Relaxed structures from a DFT study of Cl at the coincidence interface of Ir(111) with β-Si3N4(0001)

They can include metastable forms and reference structures, such as a clean host or a free molecule. Learned potentials proposed many of the starting structures, and made any amorphous part.

A slab (ClIr125N96Si72), relaxed in r2SCAN with the first 67 atoms held:
294
Lattice="13.5935 0 0 -6.7967 11.7723 0 0 0 34.08" pbc="T T F"
N 4.512 0.007 15.265
N 11.263 1.143 15.309
N 2.021 1.412 15.267
N 6.974 1.462 15.267
Si 5.238 1.579 15.294
N 4.63 4.959 15.343
N 0.153 5.286 15.309
N 8.916 5.365 15.309
N -2.256 8.92 15.267
N 1.944 9.202 15.343
N 6.962 9.406 15.343
Si -1.286 10.365 15.294
Si -4.009 11.622 15.294
Si -1.24 2.526 15.41
Si 9.57 3.73 15.41
Si -1.59 5.539 15.41
Si 5.612 6.444 15.424
Si 2.74 7.608 15.424
Si 5.184 9.514 15.424
N 11.308 3.931 15.517
N 4.512 7.856 15.495
Si 10.638 0.276 16.682
Si 7.883 1.437 16.733
Si 1.588 2.211 16.733
N 4.718 2.366 16.71
N 2.419 3.825 16.675
Si 4.221 4.007 16.731
Si 1.216 5.178 16.682
Si 8.479 6.34 16.682
N 6.784 6.451 16.665
N 2.16 6.59 16.665
N -4.545 8.058 16.675
Si -2.731 8.146 16.733
Si 7.99 9.528 16.731
Si 1.325 10.032 16.731
N -0.345 10.422 16.71
N 4.593 10.525 16.665
N -4.431 10.778 16.71
N 2.068 11.683 16.675
N -0.155 2.509 16.801
N 9.012 2.798 16.801
N -2.118 6.487 16.801
Ir 4.514 1.592 18.641
Ir 10.074 1.666 18.585
Ir 0.295 3.995 18.585
Ir 9.963 6.134 18.585
Ir -3.658 10.989 18.641
Ir -0.913 10.986 18.641
Ir -0.835 1.588 18.661
Ir 8.554 3.848 18.661
Ir 7.115 6.255 18.73
Ir -0.98 6.359 18.661
Ir 1.825 6.401 18.73
Ir 4.596 10.91 18.73
Ir 11.308 3.931 18.84
Ir 3.032 3.961 18.783
Ir 5.827 3.951 18.783
Ir 8.624 8.521 18.783
Ir 0.473 8.669 18.783
Ir 7.236 10.947 18.783
Ir 1.879 11.084 18.783
Ir 1.815 1.53 18.889
Ir 7.179 1.582 18.889
Ir 4.49 6.31 18.857
Ir 3.184 8.647 18.857
Ir 5.862 8.61 18.857
Ir -2.255 8.682 18.889
Cl -0.205 10.281 4.907
N 4.509 0.001 6.529
N 11.308 3.938 6.528
N 4.543 7.83 6.519
Si -1.294 10.225 6.625
N 11.293 1.092 6.731
N 2.035 1.413 6.734
N 6.981 1.472 6.737
N 4.495 5 6.724
N 0.184 5.334 6.733
N 8.848 5.366 6.731
N -2.294 8.923 6.746
N 6.986 9.255 6.727
N 2.176 9.302 6.762
Si 5.388 1.426 6.938
Si 2.847 0.042 6.955
Si 12.123 2.444 6.96
Si 9.609 3.975 6.961
Si -1.402 5.398 6.957
Si 5.345 6.339 6.95
Si 2.846 7.869 6.957
Si 5.401 9.297 6.956
Si 1.524 10.166 8.049
N 9.046 0.012 8.093
Si 10.799 0.191 8.062
Si 8.001 1.437 8.058
Si 1.531 2.302 8.058
N 4.705 2.456 8.146
N 2.246 3.921 8.092
Si 4.004 4.101 8.059
Si 1.21 5.349 8.065
Si 8.328 6.239 8.07
N 9.033 7.85 8.104
Si -2.803 8.064 8.058
Si 8.006 9.286 8.063
N -0.248 10.337 8.078
N -0.257 2.538 8.167
N 9.095 2.873 8.168
N -2.098 6.385 8.169
N 6.544 6.443 8.167
N 2.293 6.782 8.164
N 4.724 10.314 8.162
N -4.51 10.713 8.154
N 4.518 0.006 9.541
Si -1.24 10.303 9.519
N 11.335 1.012 9.589
N 1.975 1.439 9.585
N 7.028 1.486 9.582
Si 5.259 1.629 9.6
Si -1.248 2.466 9.627
Si 9.528 3.763 9.629
N 11.311 3.93 9.579
N 4.534 4.939 9.584
N 0.23 5.409 9.588
N 8.772 5.364 9.592
Si -1.536 5.561 9.624
Si 5.545 6.39 9.623
Si 2.725 7.693 9.619
N 4.513 7.854 9.566
N -2.268 8.861 9.579
N 1.982 9.291 9.584
N 7.022 9.328 9.589
Si 5.262 9.483 9.623
Si -4.059 11.605 9.603
N 9.045 0.002 11.039
Si 10.806 0.183 11.013
Si 8.008 1.438 11.004
Si 1.523 2.314 11.005
N 4.749 2.499 11.027
N 2.247 3.933 11.039
Si 4.012 4.115 11.012
Si 1.211 5.37 11.013
Si 8.316 6.237 11.015
N 9.041 7.852 11.039
Si -2.786 8.038 10.999
Si 8.001 9.288 11.014
Si 1.513 10.155 11.004
N -0.253 10.326 10.992
N -4.56 10.735 11.03
N -0.25 2.488 11.057
N 9.045 2.888 11.058
N -2.052 6.412 11.056
N 6.545 6.409 11.053
N 2.245 6.816 11.051
N 4.747 10.338 11.053
N 4.512 0.008 12.441
Si 5.238 1.627 12.448
N -2.271 8.886 12.448
Si -1.242 10.34 12.424
Si -4.049 11.596 12.45
N 11.324 1.042 12.464
N 2 1.442 12.453
N 7.012 1.464 12.452
Si -1.246 2.491 12.493
Si 9.544 3.75 12.494
N 11.309 3.93 12.524
N 4.529 4.973 12.469
N 0.209 5.389 12.464
N 8.799 5.36 12.465
Si -1.557 5.55 12.492
Si 5.555 6.423 12.493
Si 2.747 7.669 12.491
N 4.511 7.855 12.513
N 2.002 9.281 12.466
N 6.999 9.309 12.471
Si 5.23 9.475 12.493
Si 10.814 0.191 13.89
Si 8.012 1.446 13.874
Si 1.515 2.318 13.874
N -0.256 2.484 13.943
N 4.743 2.498 13.886
N 9.041 2.897 13.944
N 2.251 3.94 13.95
Si 4.032 4.118 13.899
Si 1.201 5.374 13.889
Si 8.318 6.229 13.89
N -2.045 6.412 13.942
N 6.559 6.426 13.929
N 2.251 6.798 13.928
N 9.034 7.855 13.948
Si -2.786 8.03 13.871
Si 7.989 9.307 13.899
Si 1.511 10.139 13.895
N -0.247 10.334 13.876
N 4.727 10.342 13.929
N -4.557 10.734 13.887
N 2.251 11.77 13.95
Ir 11.319 0.818 20.845
Ir 0.404 5.488 20.846
Ir 8.612 5.475 20.845
Ir 0.423 0.786 20.996
Ir 3.199 0.764 20.951
Ir 5.829 0.761 20.952
Ir 8.603 0.817 21.021
Ir -0.93 3.137 21.002
Ir 1.763 3.137 21.019
Ir 4.487 3.135 20.956
Ir 9.949 3.146 21.003
Ir 7.239 3.154 20.995
Ir -2.278 5.495 21.002
Ir 3.112 5.493 20.97
Ir 5.867 5.466 20.983
Ir -3.623 7.823 21.018
Ir -0.919 7.838 20.997
Ir 7.253 7.816 20.969
Ir 1.773 7.87 20.982
Ir 4.513 7.85 21.02
Ir -4.983 10.185 20.954
Ir 0.444 10.231 20.955
Ir 3.172 10.242 20.971
Ir 5.901 10.216 20.984
Ir -2.285 10.256 20.953
Ir 4.514 0.002 23.216
Ir 7.232 0.008 23.178
Ir 0.424 2.349 23.202
Ir 3.15 2.353 23.179
Ir 5.871 2.361 23.197
Ir 8.592 2.371 23.204
Ir 11.305 2.351 23.186
Ir -0.917 4.708 23.183
Ir 1.795 4.72 23.188
Ir 4.501 4.706 23.186
Ir 7.222 4.723 23.196
Ir 9.95 4.718 23.184
Ir -2.271 7.058 23.203
Ir 0.451 7.068 23.196
Ir 3.144 7.074 23.193
Ir 5.871 7.053 23.192
Ir 8.583 7.061 23.189
Ir -3.637 9.417 23.178
Ir -0.919 9.419 23.197
Ir 1.797 9.434 23.186
Ir 4.527 9.424 23.194
Ir 7.244 9.413 23.186
Ir -5.005 11.771 23.196
Ir 3.16 11.77 23.188
Ir 5.869 11.76 23.196
Ir 1.793 1.569 25.412
Ir 4.508 1.57 25.39
Ir 7.229 1.577 25.412
Ir 9.954 1.579 25.392
Ir 12.667 1.57 25.403
Ir 0.429 3.927 25.391
Ir 3.144 3.925 25.393
Ir 5.873 3.929 25.4
Ir 8.592 3.932 25.403
Ir 11.311 3.927 25.402
Ir -0.919 6.279 25.403
Ir 1.79 6.28 25.404
Ir 4.512 6.281 25.402
Ir 7.237 6.277 25.404
Ir 9.955 6.276 25.393
Ir -2.278 8.636 25.412
Ir 0.437 8.635 25.4
Ir 3.156 8.638 25.401
Ir 5.876 8.634 25.402
Ir 8.599 8.627 25.394
Ir -3.637 10.986 25.39
Ir -0.922 10.997 25.39
Ir 1.799 11 25.395
Ir 4.516 10.996 25.404
Ir 7.232 10.989 25.4
Ir 0.438 0.783 27.581
Ir 3.158 0.785 27.575
Ir 5.872 0.785 27.576
Ir 8.592 0.793 27.574
Ir 11.307 0.785 27.574
Ir -0.927 3.144 27.575
Ir 1.789 3.137 27.572
Ir 4.515 3.144 27.559
Ir 7.23 3.142 27.578
Ir 9.956 3.144 27.576
Ir -2.282 5.49 27.576
Ir 0.44 5.493 27.576
Ir 3.151 5.497 27.569
Ir 5.873 5.492 27.576
Ir 8.593 5.499 27.576
Ir -3.636 7.848 27.573
Ir 7.234 7.846 27.568
Ir -0.924 7.853 27.578
Ir 1.792 7.85 27.575
Ir 4.515 7.851 27.576
Ir -5.004 10.204 27.56
Ir -2.282 10.207 27.577
Ir 0.439 10.203 27.559
Ir 3.157 10.207 27.568
Ir 5.878 10.208 27.575

A slab (ClIr125N96Si72), relaxed in r2SCAN with the first 67 atoms held:
294
Lattice="13.5935 0 0 -6.7967 11.7723 0 0 0 34.08" pbc="T T F"
N 4.512 0.007 15.265
N 11.263 1.143 15.309
N 2.021 1.412 15.267
N 6.974 1.462 15.267
Si 5.238 1.579 15.294
N 4.63 4.959 15.343
N 0.153 5.286 15.309
N 8.916 5.365 15.309
N -2.256 8.92 15.267
N 1.944 9.202 15.343
N 6.962 9.406 15.343
Si -1.286 10.365 15.294
Si -4.009 11.622 15.294
Si -1.24 2.526 15.41
Si 9.57 3.73 15.41
Si -1.59 5.539 15.41
Si 5.612 6.444 15.424
Si 2.74 7.608 15.424
Si 5.184 9.514 15.424
N 11.308 3.931 15.517
N 4.512 7.856 15.495
Si 10.638 0.276 16.682
Si 7.883 1.437 16.733
Si 1.588 2.211 16.733
N 4.718 2.366 16.71
N 2.419 3.825 16.675
Si 4.221 4.007 16.731
Si 1.216 5.178 16.682
Si 8.479 6.34 16.682
N 6.784 6.451 16.665
N 2.16 6.59 16.665
N -4.545 8.058 16.675
Si -2.731 8.146 16.733
Si 7.99 9.528 16.731
Si 1.325 10.032 16.731
N -0.345 10.422 16.71
N 4.593 10.525 16.665
N -4.431 10.778 16.71
N 2.068 11.683 16.675
N -0.155 2.509 16.801
N 9.012 2.798 16.801
N -2.118 6.487 16.801
Ir 4.514 1.592 18.641
Ir 10.074 1.666 18.585
Ir 0.295 3.995 18.585
Ir 9.963 6.134 18.585
Ir -3.658 10.989 18.641
Ir -0.913 10.986 18.641
Ir -0.835 1.588 18.661
Ir 8.554 3.848 18.661
Ir 7.115 6.255 18.73
Ir -0.98 6.359 18.661
Ir 1.825 6.401 18.73
Ir 4.596 10.91 18.73
Ir 11.308 3.931 18.84
Ir 3.032 3.961 18.783
Ir 5.827 3.951 18.783
Ir 8.624 8.521 18.783
Ir 0.473 8.669 18.783
Ir 7.236 10.947 18.783
Ir 1.879 11.084 18.783
Ir 1.815 1.53 18.889
Ir 7.179 1.582 18.889
Ir 4.49 6.31 18.857
Ir 3.184 8.647 18.857
Ir 5.862 8.61 18.857
Ir -2.255 8.682 18.889
N 4.512 0.007 6.501
N 11.309 3.931 6.519
N 4.512 7.855 6.519
N 11.291 1.085 6.721
N 2.058 1.45 6.713
N 6.989 1.411 6.713
N 4.492 5.014 6.718
N 0.189 5.34 6.721
N 8.853 5.369 6.721
N -2.307 8.932 6.713
N 2.061 9.293 6.718
N 6.983 9.259 6.718
Si 2.811 0.054 6.941
Si 5.403 1.457 6.941
Si -1.474 10.283 6.941
Si 12.12 2.436 6.957
Si 9.608 3.977 6.957
Si -1.395 5.381 6.957
Si 5.324 6.362 6.956
Si 2.812 7.898 6.956
Si 5.399 9.306 6.956
N 9.045 0.006 8.084
Si 10.8 0.193 8.062
Si 8.006 1.432 8.055
Si 1.531 2.321 8.055
N 4.71 2.465 8.139
N 2.246 3.933 8.084
Si 4.002 4.121 8.058
Si 1.207 5.36 8.062
Si 8.326 6.241 8.062
N 9.041 7.854 8.084
Si -2.798 8.041 8.055
Si 8.001 9.281 8.058
Si 1.533 10.165 8.058
N -0.255 10.379 8.139
N -4.513 10.722 8.139
N -0.256 2.537 8.156
N 9.087 2.872 8.156
N -2.091 6.385 8.156
N 6.541 6.458 8.157
N 2.288 6.797 8.157
N 4.707 10.311 8.157
N 4.512 0.007 9.528
N 11.335 1.014 9.581
N 1.973 1.447 9.571
N 7.028 1.485 9.571
Si 5.262 1.638 9.602
Si -1.248 2.468 9.624
Si 9.523 3.765 9.624
N 11.309 3.931 9.559
N 4.535 4.943 9.578
N 0.229 5.412 9.581
N 8.77 5.367 9.581
Si -1.536 5.56 9.624
Si 5.549 6.394 9.624
Si 2.728 7.689 9.624
N 4.512 7.855 9.558
N -2.263 8.861 9.571
N 1.978 9.292 9.578
N 7.023 9.331 9.578
Si 5.26 9.484 9.624
Si -1.247 10.314 9.602
Si -4.072 11.614 9.602
N 9.046 0.005 11.025
Si 10.808 0.187 11.015
Si 8.008 1.441 11.005
Si 1.522 2.318 11.005
N -0.25 2.49 11.048
N 4.749 2.501 11.02
N 9.043 2.89 11.048
N 2.247 3.935 11.025
Si 4.01 4.12 11.015
Si 1.208 5.37 11.015
Si 8.316 6.237 11.015
N -2.053 6.414 11.048
N 6.546 6.411 11.046
N 2.244 6.816 11.046
N 9.04 7.854 11.025
Si -2.792 8.035 11.005
Si 7.998 9.288 11.015
Si 1.528 10.158 11.015
N -0.244 10.328 11.02
N 4.746 10.34 11.046
N -4.563 10.738 11.02
N 4.512 0.007 12.428
N 2 1.444 12.444
N 7.012 1.465 12.444
N -2.273 8.886 12.444
N 11.325 1.043 12.458
Si 5.239 1.629 12.451
Si -1.246 2.492 12.494
Si 9.543 3.751 12.494
N 11.309 3.931 12.507
N 4.529 4.974 12.464
N 0.208 5.39 12.458
N 8.799 5.361 12.458
Si -1.558 5.55 12.494
Si 5.557 6.423 12.495
Si 2.749 7.667 12.495
N 4.512 7.855 12.5
N 2.008 9.281 12.464
N 6.999 9.311 12.464
Si 5.23 9.476 12.495
Si -1.244 10.34 12.451
Si -4.052 11.598 12.451
Si 10.815 0.194 13.895
Si 8.011 1.446 13.879
Si 1.517 2.318 13.879
N -0.255 2.484 13.935
N 4.743 2.499 13.878
N 9.041 2.897 13.935
N 2.251 3.941 13.936
Si 4.032 4.121 13.905
Si 1.199 5.372 13.895
Si 8.319 6.228 13.895
N -2.047 6.413 13.935
N 6.559 6.425 13.921
N 2.25 6.797 13.922
N 9.033 7.855 13.936
Si -2.789 8.03 13.879
Si 7.987 9.307 13.905
Si 1.518 10.139 13.905
N -0.243 10.334 13.878
N 4.727 10.344 13.921
N -4.558 10.734 13.878
N 2.252 11.771 13.936
Ir 11.32 0.817 20.845
Ir 0.406 5.486 20.846
Ir 8.615 5.475 20.839
Ir 0.425 0.787 20.999
Ir 3.199 0.764 20.953
Ir 5.83 0.761 20.952
Ir 8.605 0.816 21.021
Ir -0.926 3.136 21.006
Ir 1.765 3.135 21.023
Ir 4.486 3.135 20.959
Ir 9.954 3.144 21.006
Ir 7.241 3.153 20.993
Ir -2.274 5.493 21.005
Ir 3.113 5.49 20.974
Ir 5.875 5.467 20.98
Ir -3.621 7.822 21.016
Ir -0.916 7.837 20.996
Ir 4.515 7.849 21.017
Ir 7.254 7.81 20.965
Ir 1.775 7.869 20.983
Ir -4.983 10.187 20.956
Ir 0.446 10.23 20.954
Ir 3.174 10.242 20.972
Ir 5.902 10.219 20.988
Ir -2.284 10.257 20.953
Ir 4.517 0 23.216
Ir 7.235 0.007 23.177
Ir 0.427 2.348 23.203
Ir 3.155 2.353 23.185
Ir 5.873 2.362 23.197
Ir 8.597 2.371 23.205
Ir 11.307 2.352 23.193
Ir -0.917 4.706 23.19
Ir 1.801 4.718 23.195
Ir 4.509 4.709 23.176
Ir 7.225 4.72 23.198
Ir 9.946 4.72 23.175
Ir -2.269 7.054 23.203
Ir 0.453 7.066 23.195
Ir 3.148 7.07 23.193
Ir 5.874 7.051 23.194
Ir 8.587 7.059 23.19
Ir -3.635 9.415 23.178
Ir -0.916 9.418 23.194
Ir 1.801 9.433 23.184
Ir 4.533 9.423 23.194
Ir 7.248 9.403 23.172
Ir -5.003 11.766 23.202
Ir 3.164 11.769 23.189
Ir 5.874 11.758 23.202
Ir 1.796 1.569 25.41
Ir 4.514 1.568 25.389
Ir 7.234 1.575 25.409
Ir 9.957 1.577 25.391
Ir 12.674 1.572 25.403
Ir -2.261 3.916 25.442
Ir 0.432 3.922 25.391
Ir 3.132 3.914 25.431
Ir 5.876 3.927 25.394
Ir 8.598 3.93 25.397
Ir -0.915 6.279 25.402
Ir 1.795 6.28 25.403
Ir 4.516 6.277 25.397
Ir 7.242 6.276 25.4
Ir 9.959 6.271 25.388
Ir -2.273 8.634 25.407
Ir 0.442 8.634 25.398
Ir 3.16 8.636 25.395
Ir 5.882 8.635 25.396
Ir 8.602 8.628 25.389
Ir -3.632 10.984 25.389
Ir -0.917 10.995 25.387
Ir 1.803 10.998 25.393
Ir 4.52 10.994 25.403
Ir 7.236 11.008 25.438
Ir 0.444 0.725 27.61
Ir 3.202 0.76 27.569
Ir 5.883 0.783 27.576
Ir 8.591 0.792 27.575
Ir 11.275 0.763 27.568
Ir 4.536 3.143 27.562
Ir 7.235 3.139 27.578
Ir 9.942 3.143 27.581
Ir -0.97 3.168 27.604
Ir 1.843 3.162 27.597
Ir -2.286 5.503 27.578
Ir 0.444 5.532 27.57
Ir 3.165 5.509 27.568
Ir 5.882 5.494 27.572
Ir 8.593 5.501 27.572
Ir -3.632 7.846 27.572
Ir 4.52 7.848 27.575
Ir 7.238 7.839 27.565
Ir -0.923 7.856 27.578
Ir 1.8 7.853 27.574
Ir -4.99 10.188 27.561
Ir -2.275 10.2 27.577
Ir 0.444 10.201 27.555
Ir 3.159 10.199 27.568
Ir 5.874 10.191 27.575
Cl 0.443 2.35 29.49
